Relaxed structures: Pnma NiSi(111) on Fm-3m TiC(100)

2 cells of NiSi(111) on 8 of TiC(100), with [1-10] along [011]; the film is strained by +1.9% and −3.2% in the plane and +0.6% along its normal. The learned potential PET-MAD placed the film on the substrate, for up to three pairs of terminations. DFT then relaxed up to 6 Å on each side of the interface, with the rest of the substrate held and the rest of the film rigid, and the same atoms of each slab alone.

The interface (48 C, 40 Ni, 40 Si and 48 Ti atoms), relaxed in r2SCAN+rVV10:
176
Lattice="-6.1178 0 0 -3.0589 -12.2356 0 0 0 38.4" pbc="T T F"
C -6.119 -9.177 7.31
C -3.06 -9.177 7.31
C -6.119 -6.118 7.31
C -3.06 -6.118 7.31
C -6.119 -3.059 7.31
C -3.06 -3.059 7.31
C -3.06 0 7.31
C -0.001 0 7.31
Ti -7.649 -10.706 7.411
Ti -4.59 -10.706 7.411
Ti -7.649 -7.647 7.411
Ti -4.59 -7.647 7.411
Ti -4.59 -4.588 7.411
Ti -1.531 -4.588 7.411
Ti -4.59 -1.529 7.411
Ti -1.531 -1.529 7.411
Ti -6.119 -12.234 9.5
Ti -3.06 -12.234 9.5
C -7.649 -10.707 9.484
C -4.59 -10.707 9.484
Ti -6.119 -9.175 9.5
Ti -3.06 -9.175 9.5
C -7.649 -7.648 9.484
C -4.59 -7.648 9.484
Ti -6.119 -6.116 9.5
Ti -3.06 -6.116 9.5
C -4.59 -4.589 9.484
C -1.531 -4.589 9.484
Ti -6.119 -3.057 9.5
Ti -3.06 -3.057 9.5
C -4.59 -1.53 9.484
C -1.531 -1.53 9.484
Ti -7.648 -10.704 11.645
Ti -4.589 -10.704 11.645
C -6.118 -9.178 11.637
C -3.059 -9.178 11.637
Ti -7.648 -7.645 11.645
Ti -4.589 -7.645 11.645
C -6.118 -6.119 11.637
C -3.059 -6.119 11.637
Ti -4.589 -4.586 11.645
Ti -1.531 -4.586 11.645
C -6.118 -3.06 11.637
C -3.059 -3.06 11.637
Ti -4.589 -1.527 11.645
Ti -1.531 -1.527 11.645
C -3.059 -0.001 11.637
C 0 -0.001 11.637
C -7.649 -10.713 13.805
C -4.585 -10.711 13.809
Ti -6.118 -9.176 13.792
Ti -3.058 -9.176 13.792
C -7.648 -7.645 13.785
C -4.588 -7.646 13.791
Ti -6.118 -6.114 13.793
Ti -3.057 -6.115 13.793
C -4.593 -4.577 13.804
C -1.528 -4.579 13.804
Ti -6.115 -3.056 13.803
Ti -3.061 -3.056 13.799
C -4.588 -1.526 13.819
C -1.531 -1.525 13.836
Ti -6.116 -0.001 13.802
Ti -3.064 0 13.797
Ti -7.65 -10.69 15.935
Ti -4.58 -10.7 15.929
C -6.112 -9.172 15.928
Ti -7.645 -7.638 15.911
Ti -4.585 -7.644 15.922
C -3.059 -6.119 15.937
Ti -4.601 -4.602 15.934
Ti -1.523 -4.586 15.944
Ti -1.527 -1.52 15.943
C -6.107 -12.223 15.98
C -3.062 -9.185 15.956
C -6.117 -6.111 15.954
C -3.052 -3.058 15.967
C -6.125 -3.047 16.023
Ti -4.6 -1.529 15.976
C -0.009 -0.005 16.029
Ti -6.13 -12.139 18.01
Ti -3.052 -9.166 18.032
Ti -6.105 -9.114 17.983
C -7.646 -7.636 18.011
Ti -3.056 -6.153 18.002
Ti -3.068 -3.163 17.995
Ti -9.133 -12.211 18.148
C -7.644 -10.677 18.104
C -4.58 -7.657 18.08
Ti -6.123 -6.135 18.06
C -4.603 -4.62 18.086
C -1.542 -4.596 18.12
Ti -6.093 -3.087 18.135
C -4.582 -10.668 18.22
C -4.556 -1.534 18.165
C -1.607 -1.506 18.457
Ni -3.403 -1.577 19.796
Ni -7.259 -10.249 19.947
Ni -7.804 -7.679 19.874
Ni -4.429 -7.805 20.039
Ni -4.478 -5.064 19.978
Ni -1.835 -4.685 20.041
Si -4.911 -10.154 20.122
Si -1.332 -1.024 20.342
Si -6.192 -6.528 20.889
Si -6.103 -3.796 20.902
Si -7.115 -12.127 21.038
Ni -3.221 -11.429 20.97
Si -2.975 -6.317 21.146
Si -2.656 -9.155 21.25
Si -3.682 -3.296 21.162
Ni -5.475 -1.67 21.299
Ni -6.298 -8.692 21.777
Ni -1.648 -2.709 22.041
Ni -5.47 -11.156 22.273
Ni -7.034 -5.131 22.453
Si -4.778 -4.848 22.973
Si -3.25 -10.877 23.105
Si -4.599 -8.058 23.184
Ni -3.11 -6.318 23.349
Ni -4.625 -0.168 23.261
Si -6.996 -7.156 23.402
Si -2.408 -0.923 23.399
Ni -3.937 -2.672 23.461
Si -6.15 -1.864 23.453
Ni -2.446 -8.765 23.578
Si -6.844 -10.219 23.747
Si -2.32 -4.161 23.867
Ni -4.643 -9.962 24.583
Ni -6.141 -3.857 24.568
Ni -5.327 -6.318 24.777
Ni -0.71 -0.152 24.839
Si -7.633 -12.08 25.523
Si -3.044 -5.962 25.523
Ni -7.519 -7.489 25.754
Ni -2.931 -1.371 25.754
Si -2.894 -9.206 25.878
Si -4.423 -3.088 25.878
Si -5.29 -8.231 25.976
Si -0.702 -2.113 25.976
Ni -6.785 -9.948 26.1
Ni -2.196 -3.831 26.1
Si -5.139 -11.476 26.33
Si -6.668 -5.358 26.33
Ni -2.894 -11.166 27.043
Ni -4.423 -5.048 27.043
Ni -3.575 -7.467 27.263
Ni -5.104 -1.349 27.263
Si -7.464 -7.16 28.042
Si -2.876 -1.042 28.042
Ni -5.824 -8.702 28.199
Ni -1.236 -2.584 28.199
Si -7.328 -10.363 28.408
Si -3.602 -9.422 28.45
Si -2.74 -4.245 28.408
Si -5.132 -3.305 28.45
Ni -5.094 -11.143 28.599
Ni -6.624 -5.025 28.599
Si -5.003 -6.6 28.757
Si -0.415 -0.482 28.757
Ni -2.759 -6.226 29.482
Ni -4.288 -0.108 29.482
Ni -8.036 -8.642 29.837
Ni -3.448 -2.525 29.837
Si -5.883 -8.311 30.561
Si -1.295 -2.194 30.561
Ni -4.099 -9.773 30.687
Ni -5.628 -3.655 30.687
Ni -3.586 -12.217 30.924
Si -5.707 -11.319 30.939
Ni -5.116 -6.099 30.924
Si -7.237 -5.201 30.939
Si -8.029 -10.646 30.973
Si -3.441 -4.528 30.973
Si -3.536 -7.655 31.151
Si -5.065 -1.537 31.151

The strained slab of Pnma NiSi(111) alone (40 Ni and 40 Si atoms), relaxed in r2SCAN+rVV10:
80
Lattice="-6.1178 0 0 -3.0589 -12.2356 0 0 0 25.6" pbc="T T F"
Ni -7.946 -7.764 7.139
Ni -3.358 -1.646 7.139
Ni -6.963 -10.081 7.499
Ni -2.374 -3.963 7.499
Si -4.796 -9.684 7.83
Si -6.325 -3.566 7.83
Si -7.194 -12.127 8.19
Si -6.252 -6.831 8.154
Si -2.606 -6.01 8.189
Si -1.664 -0.713 8.154
Ni -3.208 -11.289 8.264
Ni -4.738 -5.171 8.264
Ni -4.136 -7.62 8.532
Ni -5.666 -1.502 8.532
Si -2.475 -9.164 8.691
Si -4.004 -3.046 8.691
Ni -6.287 -8.766 9.45
Ni -1.699 -2.648 9.45
Ni -5.509 -11.207 9.582
Ni -7.038 -5.089 9.582
Si -3.287 -10.867 10.43
Si -4.816 -4.749 10.43
Ni -3.132 -6.257 10.572
Ni -4.661 -0.139 10.572
Si -4.62 -7.968 10.75
Si -7.029 -7.021 10.772
Si -6.149 -1.85 10.75
Si -2.441 -0.903 10.772
Ni -2.41 -8.72 10.953
Ni -3.939 -2.602 10.953
Si -6.886 -10.276 11.137
Si -2.297 -4.159 11.137
Ni -4.669 -9.94 11.909
Ni -6.199 -3.823 11.909
Ni -5.34 -6.247 12.164
Ni -0.752 -0.13 12.164
Si -7.678 -12.047 12.861
Si -3.089 -5.929 12.861
Ni -7.564 -7.456 13.092
Ni -2.975 -1.338 13.092
Si -2.939 -9.173 13.216
Si -4.468 -3.055 13.216
Si -5.335 -8.198 13.313
Si -0.746 -2.08 13.313
Ni -6.829 -9.915 13.438
Ni -2.241 -3.798 13.438
Si -5.183 -11.443 13.668
Si -6.713 -5.325 13.668
Ni -2.938 -11.133 14.381
Ni -4.468 -5.015 14.381
Ni -3.62 -7.434 14.6
Ni -5.149 -1.317 14.6
Si -7.509 -7.127 15.38
Si -2.92 -1.01 15.38
Ni -5.869 -8.669 15.537
Ni -1.281 -2.551 15.537
Si -7.373 -10.329 15.745
Si -2.784 -4.212 15.745
Si -3.647 -9.389 15.788
Si -5.176 -3.272 15.788
Ni -5.139 -11.11 15.937
Ni -6.668 -4.992 15.937
Si -5.048 -6.567 16.095
Si -0.46 -0.449 16.095
Ni -2.803 -6.193 16.82
Ni -4.333 -0.075 16.82
Ni -8.081 -8.609 17.174
Ni -3.493 -2.492 17.174
Si -5.928 -8.278 17.899
Si -1.34 -2.161 17.899
Ni -4.144 -9.74 18.024
Ni -5.673 -3.622 18.024
Ni -3.631 -12.184 18.261
Si -5.752 -11.286 18.277
Si -8.074 -10.613 18.31
Ni -5.161 -6.066 18.261
Si -7.282 -5.168 18.277
Si -3.485 -4.495 18.31
Si -3.58 -7.622 18.489
Si -5.11 -1.504 18.489

The interface (48 C, 40 Ni, 40 Si and 48 Ti atoms), relaxed in r2SCAN+rVV10:
176
Lattice="-6.1178 0 0 -3.0589 -12.2356 0 0 0 38.4" pbc="T T F"
C -6.119 -9.177 7.289
C -3.06 -9.177 7.289
C -6.119 -6.118 7.289
C -3.06 -6.118 7.289
C -6.119 -3.059 7.289
C -3.06 -3.059 7.289
C -3.06 0 7.289
C -0.001 0 7.289
Ti -7.649 -10.706 7.39
Ti -4.59 -10.706 7.39
Ti -7.649 -7.647 7.39
Ti -4.59 -7.647 7.39
Ti -4.59 -4.588 7.39
Ti -1.531 -4.588 7.39
Ti -4.59 -1.529 7.39
Ti -1.531 -1.529 7.39
Ti -6.119 -12.234 9.479
Ti -3.06 -12.234 9.479
C -7.649 -10.707 9.462
C -4.59 -10.707 9.462
Ti -6.119 -9.175 9.479
Ti -3.06 -9.175 9.479
C -7.649 -7.648 9.462
C -4.59 -7.648 9.462
Ti -6.119 -6.116 9.479
Ti -3.06 -6.116 9.479
C -4.59 -4.589 9.462
C -1.531 -4.589 9.462
Ti -6.119 -3.057 9.479
Ti -3.06 -3.057 9.479
C -4.59 -1.53 9.462
C -1.531 -1.53 9.462
Ti -7.648 -10.704 11.623
Ti -4.589 -10.704 11.623
C -6.118 -9.178 11.615
C -3.059 -9.178 11.615
Ti -7.648 -7.645 11.623
Ti -4.589 -7.645 11.623
C -6.118 -6.119 11.615
C -3.059 -6.119 11.615
Ti -4.589 -4.586 11.623
Ti -1.531 -4.586 11.623
C -6.118 -3.06 11.615
C -3.059 -3.06 11.615
Ti -4.589 -1.527 11.623
Ti -1.531 -1.527 11.623
C -3.059 -0.001 11.615
C 0 -0.001 11.615
C -7.645 -10.701 13.787
C -4.584 -10.701 13.797
Ti -6.114 -9.174 13.768
Ti -3.053 -9.174 13.768
C -7.641 -7.648 13.802
C -4.584 -7.647 13.805
Ti -6.116 -6.119 13.77
Ti -3.058 -6.12 13.77
C -4.593 -4.595 13.787
C -1.535 -4.59 13.788
Ti -6.128 -3.058 13.763
Ti -3.064 -3.058 13.764
C -4.592 -1.528 13.782
C -1.536 -1.529 13.762
Ti -3.062 -0.001 13.77
Ti -0.004 0 13.765
C -3.062 -12.226 15.926
Ti -7.639 -10.728 15.907
Ti -4.574 -10.703 15.889
Ti -7.627 -7.653 15.918
Ti -4.568 -7.649 15.92
Ti -4.591 -4.588 15.899
Ti -1.551 -4.58 15.897
C -6.129 -3.064 15.915
C -3.086 -3.063 15.943
Ti -4.603 -1.528 15.889
Ti -1.556 -1.516 15.903
C -6.122 -12.226 15.957
C -6.098 -9.185 15.956
C -3.05 -9.171 15.979
C -6.114 -6.119 15.956
C -3.061 -6.12 15.985
Ti -6.162 -3.044 17.933
Ti -6.118 -9.279 17.991
Ti -2.997 -9.191 18.04
Ti -6.126 -6.07 17.981
Ti -3.01 -6.088 18.047
Ti -3.101 -3.019 18.021
C -1.556 -1.518 17.971
Ti -0.019 -0.02 17.976
C -7.635 -10.766 18.139
C -4.625 -1.543 18.113
Ti -3.07 -0.021 18.061
C -7.574 -7.66 18.222
C -4.649 -4.582 18.191
C -1.546 -4.563 18.152
C -4.537 -10.712 18.293
C -4.584 -7.629 18.37
Ni -6.131 -7.761 19.804
Ni -1.401 -1.705 19.804
Si -1.568 -4.034 20.029
Si -5.093 -1.425 19.992
Si -4.941 -4.504 20.093
Ni -7.779 -11.396 20.182
Si -3.928 -10.615 20.166
Si -3.884 -7.416 20.188
Ni -2.269 -8.974 20.61
Ni -3.467 -2.882 20.738
Si -6.261 -9.831 20.783
Ni -3.073 -5.377 20.95
Si -2.933 -0.566 21.003
Si -7.569 -6.802 21.064
Ni -6.1 -2.933 21.423
Ni -0.607 -0.249 21.563
Ni -5.318 -6.339 21.686
Ni -4.516 -8.899 21.899
Si -2.206 -8.516 22.778
Si -3.816 -2.393 22.805
Si -8.127 -11.77 22.926
Ni -2.093 -3.901 22.899
Ni -6.649 -10.053 23.018
Si -4.411 -10.857 23.066
Si -3.642 -5.606 23.126
Si -5.996 -4.568 23.068
Ni -7.482 -6.332 23.279
Si -1.132 -1.824 23.284
Ni -2.879 -0.27 23.304
Si -5.807 -7.866 23.456
Ni -3.588 -7.584 24.266
Ni -5.125 -1.437 24.297
Ni -2.745 -10.025 24.456
Ni -4.281 -3.873 24.507
Si -6.594 -9.669 25.192
Si -2.006 -3.551 25.192
Ni -4.951 -11.195 25.424
Ni -6.48 -5.078 25.424
Si -1.855 -6.795 25.548
Si -3.385 -0.677 25.548
Si -8.84 -11.937 25.645
Si -4.251 -5.819 25.645
Ni -5.746 -7.537 25.77
Ni -1.157 -1.419 25.77
Si -4.1 -9.065 26
Si -5.629 -2.947 26
Ni -7.982 -8.763 26.688
Ni -3.394 -2.645 26.688
Ni -7.125 -11.178 26.948
Ni -2.537 -5.061 26.948
Si -4.895 -10.843 27.699
Si -6.424 -4.725 27.699
Ni -4.787 -6.28 27.904
Ni -0.199 -0.162 27.904
Si -6.293 -7.961 28.058
Si -2.582 -7.041 28.068
Si -1.704 -1.843 28.058
Si -4.111 -0.923 28.068
Ni -4.073 -8.732 28.283
Ni -5.602 -2.615 28.283
Si -8.539 -10.285 28.436
Si -3.951 -4.167 28.436
Ni -6.33 -9.918 29.166
Ni -1.741 -3.8 29.166
Ni -7.063 -6.221 29.383
Ni -2.474 -0.103 29.383
Si -3.304 -12.012 30.238
Si -4.834 -5.895 30.238
Ni -3.088 -7.318 30.316
Ni -4.617 -1.2 30.316
Ni -2.614 -9.775 30.585
Si -7.073 -8.196 30.577
Ni -4.144 -3.657 30.585
Si -2.484 -2.079 30.577
Si -4.744 -8.732 30.715
Si -6.273 -2.615 30.715
Si -7.077 -11.332 30.915
Si -2.488 -5.214 30.915
Ni -4.91 -10.844 31.207
Ni -6.439 -4.726 31.207

The strained slab of Pnma NiSi(111) alone (40 Ni and 40 Si atoms), relaxed in r2SCAN+rVV10:
80
Lattice="-6.1178 0 0 -3.0589 -12.2356 0 0 0 25.6" pbc="T T F"
Ni -5.879 -7.905 7.125
Ni -1.29 -1.787 7.125
Si -3.712 -7.408 7.412
Si -5.241 -1.29 7.413
Si -6.085 -9.997 7.705
Si -1.497 -3.879 7.705
Si -3.727 -10.565 7.764
Ni -8.206 -8.979 7.806
Si -5.257 -4.447 7.764
Ni -3.618 -2.861 7.806
Ni -7.717 -11.441 8.064
Si -7.498 -6.753 8.119
Ni -3.129 -5.323 8.063
Si -2.91 -0.636 8.119
Ni -5.272 -6.415 8.968
Ni -0.683 -0.297 8.968
Ni -4.449 -8.837 9.189
Ni -5.978 -2.719 9.189
Si -2.236 -8.492 9.95
Si -3.765 -2.375 9.95
Ni -6.7 -10.036 10.118
Ni -2.112 -3.919 10.118
Si -8.191 -11.741 10.295
Si -4.479 -10.795 10.321
Si -3.603 -5.624 10.295
Si -6.009 -4.677 10.322
Ni -7.505 -6.373 10.48
Ni -2.916 -0.255 10.479
Si -5.867 -7.922 10.677
Si -1.279 -1.805 10.677
Ni -3.633 -7.588 11.456
Ni -5.162 -1.47 11.455
Ni -2.783 -10.008 11.693
Ni -4.312 -3.89 11.693
Si -6.649 -9.692 12.398
Si -2.061 -3.575 12.398
Ni -5.006 -11.219 12.629
Ni -6.535 -5.101 12.629
Si -1.91 -6.818 12.753
Si -3.44 -0.701 12.753
Si -8.895 -11.961 12.851
Si -4.306 -5.843 12.851
Ni -5.801 -7.561 12.975
Ni -1.212 -1.443 12.975
Si -4.155 -9.088 13.205
Si -5.684 -2.97 13.205
Ni -8.037 -8.787 13.893
Ni -3.449 -2.669 13.893
Ni -7.18 -11.202 14.153
Ni -2.591 -5.084 14.153
Si -4.95 -10.867 14.905
Si -6.479 -4.749 14.905
Ni -4.842 -6.304 15.109
Ni -0.254 -0.186 15.109
Si -6.348 -7.985 15.263
Si -2.637 -7.065 15.273
Si -1.759 -1.867 15.263
Si -4.166 -0.947 15.273
Ni -4.128 -8.756 15.488
Ni -5.657 -2.638 15.488
Si -8.594 -10.309 15.641
Si -4.006 -4.191 15.641
Ni -6.385 -9.942 16.371
Ni -1.796 -3.824 16.371
Ni -7.118 -6.245 16.588
Ni -2.529 -0.127 16.588
Si -3.359 -12.036 17.443
Si -4.889 -5.918 17.443
Ni -3.143 -7.341 17.521
Ni -4.672 -1.224 17.521
Ni -2.669 -9.799 17.79
Si -7.128 -8.22 17.782
Ni -4.199 -3.681 17.79
Si -2.539 -2.102 17.782
Si -4.798 -8.756 17.92
Si -6.328 -2.638 17.92
Si -7.131 -11.356 18.12
Si -2.543 -5.238 18.12
Ni -4.965 -10.867 18.413
Ni -6.494 -4.75 18.413

The interface (48 C, 40 Ni, 40 Si and 48 Ti atoms), relaxed in r2SCAN+rVV10:
176
Lattice="-6.1178 0 0 -3.0589 -12.2356 0 0 0 38.4" pbc="T T F"
C -6.119 -9.177 7.184
C -3.06 -9.177 7.184
C -6.119 -6.118 7.184
C -3.06 -6.118 7.184
C -6.119 -3.059 7.184
C -3.06 -3.059 7.184
C -3.06 0 7.184
C -0.001 0 7.184
Ti -7.649 -10.706 7.285
Ti -4.59 -10.706 7.285
Ti -7.649 -7.647 7.285
Ti -4.59 -7.647 7.285
Ti -4.59 -4.588 7.285
Ti -1.531 -4.588 7.285
Ti -4.59 -1.529 7.285
Ti -1.531 -1.529 7.285
Ti -6.119 -12.234 9.374
Ti -3.06 -12.234 9.374
C -7.649 -10.707 9.357
C -4.59 -10.707 9.357
Ti -6.119 -9.175 9.374
Ti -3.06 -9.175 9.374
C -7.649 -7.648 9.357
C -4.59 -7.648 9.357
Ti -6.119 -6.116 9.374
Ti -3.06 -6.116 9.374
C -4.59 -4.589 9.357
C -1.531 -4.589 9.357
Ti -6.119 -3.057 9.374
Ti -3.06 -3.057 9.374
C -4.59 -1.53 9.357
C -1.531 -1.53 9.357
Ti -7.648 -10.704 11.518
Ti -4.589 -10.704 11.518
C -6.118 -9.178 11.511
C -3.059 -9.178 11.511
Ti -7.648 -7.645 11.518
Ti -4.589 -7.645 11.518
C -6.118 -6.119 11.511
C -3.059 -6.119 11.511
Ti -4.589 -4.586 11.518
Ti -1.531 -4.586 11.518
C -6.118 -3.06 11.511
C -3.059 -3.06 11.511
Ti -4.589 -1.527 11.518
Ti -1.531 -1.527 11.518
C -3.059 -0.001 11.511
C 0 -0.001 11.511
C -7.652 -10.708 13.698
C -4.593 -10.707 13.7
Ti -6.115 -9.174 13.653
Ti -3.067 -9.174 13.657
C -7.644 -7.651 13.683
C -4.586 -7.649 13.682
Ti -6.115 -6.118 13.657
Ti -3.058 -6.116 13.66
C -4.591 -4.585 13.669
C -1.534 -4.587 13.674
Ti -6.122 -3.055 13.659
Ti -3.066 -3.054 13.664
C -4.597 -1.524 13.687
C -1.536 -1.522 13.685
Ti -3.062 -0.004 13.664
Ti -0.013 -0.006 13.663
Ti -7.666 -10.704 15.748
Ti -4.594 -10.713 15.807
C -6.122 -9.187 15.849
Ti -7.632 -7.652 15.788
Ti -4.576 -7.64 15.79
C -6.113 -6.121 15.835
C -3.05 -6.128 15.825
Ti -4.594 -4.583 15.782
Ti -1.535 -4.599 15.783
C -6.137 -3.056 15.832
C -3.071 -3.054 15.829
Ti -4.61 -1.514 15.813
Ti -1.546 -1.524 15.809
C -6.142 -12.22 15.888
C -3.071 -12.214 15.895
C -3.055 -9.188 15.865
Ti -6.121 -9.172 17.863
Ti -3.096 -9.111 17.91
Ti -6.076 -6.096 17.89
Ti -3.044 -6.125 17.864
C -4.584 -4.574 17.942
Ti -6.15 -3.073 17.869
Ti -3.08 -3.074 17.863
Ti -3.071 -0.037 17.944
Ti -3.11 -12.229 17.977
C -1.571 -4.621 18.008
C -1.58 -1.551 17.999
C -4.621 -1.526 18.038
C -7.601 -7.665 18.087
C -4.554 -7.613 18.064
C -4.626 -10.7 18.207
C -7.724 -10.68 18.544
Si -4.547 -4.396 19.813
Si -6.998 -7.715 19.899
Si -1.808 -4.782 19.893
Si -4.771 -1.791 19.881
Si -1.53 -1.586 19.893
Si -4.331 -7.167 20.099
Ni -4.574 -11.661 20.238
Si -6.676 -10.853 20.183
Si -2.861 -10.245 20.193
Ni -4.995 -9.309 20.168
Ni -6.385 -3.282 20.496
Ni -6.026 -5.784 20.658
Ni -2.986 -3.134 20.936
Ni -2.266 -6.636 21.273
Ni -3.481 -0.645 21.263
Ni -7.42 -9.182 21.624
Si -5.17 -8.774 22.33
Ni -3.532 -10.353 22.484
Ni -5.078 -4.215 22.502
Si -6.746 -2.64 22.498
Si -4.968 -12.038 22.618
Si -2.906 -4.852 22.638
Si -7.429 -11.213 22.678
Ni -4.434 -6.634 22.726
Si -6.679 -5.893 22.767
Si -4.189 -2.108 22.899
Si -2.748 -8.136 23.028
Ni -5.892 -0.569 23.009
Ni -6.612 -7.887 23.838
Ni -2.061 -1.724 23.886
Ni -5.786 -10.298 24.032
Ni -1.221 -4.156 24.102
Si -3.514 -9.938 24.748
Si -5.039 -3.826 24.746
Ni -8.005 -11.483 25.01
Ni -3.417 -5.365 25.01
Si -4.91 -7.083 25.135
Si -0.321 -0.965 25.135
Si -5.776 -12.225 25.232
Si -7.306 -6.107 25.232
Ni -2.682 -7.825 25.356
Ni -4.212 -1.707 25.356
Si -7.154 -9.352 25.586
Si -2.566 -3.235 25.586
Ni -4.917 -9.047 26.271
Ni -6.446 -2.929 26.271
Ni -4.054 -11.468 26.539
Ni -5.583 -5.35 26.539
Si -7.953 -11.128 27.294
Si -3.365 -5.011 27.294
Ni -1.725 -6.567 27.495
Ni -3.255 -0.449 27.495
Si -3.23 -8.269 27.661
Si -5.634 -7.33 27.666
Si -4.759 -2.151 27.661
Si -1.046 -1.212 27.666
Ni -7.127 -9.024 27.855
Ni -2.539 -2.906 27.855
Si -5.448 -10.543 28.008
Si -6.977 -4.426 28.008
Ni -3.223 -10.204 28.842
Ni -4.752 -4.086 28.842
Ni -3.986 -6.518 28.954
Ni -5.516 -0.401 28.954
Si -1.685 -6.121 29.751
Si -3.215 -0.003 29.751
Ni -6.148 -7.666 29.888
Ni -1.559 -1.548 29.888
Ni -5.55 -10.107 30.188
Si -7.686 -9.264 30.228
Si -4.013 -8.455 30.238
Ni -7.079 -3.989 30.188
Si -3.097 -3.146 30.228
Si -5.543 -2.337 30.238
Si -3.933 -11.711 30.564
Si -5.462 -5.594 30.564
Ni -7.901 -11.306 30.935
Ni -3.313 -5.188 30.935
Ni -2.353 -7.517 31.306
Ni -3.882 -1.399 31.306

The strained slab of Pnma NiSi(111) alone (40 Ni and 40 Si atoms), relaxed in r2SCAN+rVV10:
80
Lattice="-6.1178 0 0 -3.0589 -12.2356 0 0 0 25.6" pbc="T T F"
Si -6.75 -7.653 7.099
Si -2.162 -1.536 7.099
Si -6.874 -10.794 7.271
Si -3.104 -10.086 7.343
Ni -5.217 -9.247 7.348
Si -2.286 -4.676 7.271
Si -4.633 -3.968 7.343
Ni -6.746 -3.13 7.348
Ni -4.661 -11.675 7.61
Si -4.402 -7.058 7.648
Ni -6.19 -5.558 7.61
Si -5.931 -0.94 7.648
Ni -2.271 -6.676 8.412
Ni -3.801 -0.558 8.412
Ni -7.54 -9.094 8.767
Ni -2.952 -2.976 8.767
Si -5.298 -8.746 9.497
Si -0.709 -2.628 9.497
Ni -3.661 -10.312 9.699
Ni -5.19 -4.194 9.7
Si -5.164 -12.027 9.809
Si -7.549 -11.074 9.848
Si -6.694 -5.909 9.809
Si -2.961 -4.956 9.848
Ni -4.473 -6.631 10.037
Ni -6.002 -0.513 10.037
Si -2.832 -8.161 10.208
Si -4.361 -2.044 10.208
Ni -6.715 -7.86 11.009
Ni -2.127 -1.742 11.009
Ni -5.861 -10.279 11.225
Ni -1.273 -4.161 11.225
Si -3.598 -9.949 11.939
Si -5.127 -3.831 11.939
Ni -8.087 -11.487 12.173
Ni -3.499 -5.37 12.173
Si -4.991 -7.087 12.297
Si -0.403 -0.969 12.297
Si -5.858 -12.229 12.395
Si -7.387 -6.111 12.395
Ni -2.764 -7.829 12.519
Ni -4.294 -1.711 12.519
Si -7.236 -9.357 12.749
Si -2.648 -3.239 12.749
Ni -4.999 -9.051 13.434
Ni -6.528 -2.933 13.434
Ni -4.136 -11.472 13.701
Ni -5.665 -5.354 13.701
Si -8.035 -11.132 14.456
Si -3.447 -5.015 14.456
Ni -1.807 -6.571 14.657
Ni -3.336 -0.454 14.657
Si -3.311 -8.273 14.823
Si -5.715 -7.334 14.828
Si -4.841 -2.155 14.823
Si -1.127 -1.216 14.828
Ni -7.208 -9.028 15.017
Ni -2.62 -2.91 15.017
Si -5.53 -10.547 15.171
Si -7.059 -4.43 15.171
Ni -3.304 -10.208 16.004
Ni -4.834 -4.09 16.004
Ni -4.068 -6.522 16.116
Ni -5.597 -0.405 16.116
Si -1.767 -6.125 16.913
Si -3.296 -0.007 16.913
Ni -6.229 -7.67 17.05
Ni -1.641 -1.552 17.05
Ni -5.632 -10.111 17.35
Ni -1.043 -3.994 17.35
Si -7.767 -9.268 17.39
Si -4.095 -8.459 17.4
Si -3.179 -3.15 17.39
Si -5.624 -2.341 17.4
Si -4.014 -11.716 17.726
Si -5.544 -5.598 17.726
Ni -7.983 -11.31 18.097
Ni -3.394 -5.192 18.097
Ni -2.434 -7.521 18.469
Ni -3.964 -1.403 18.469
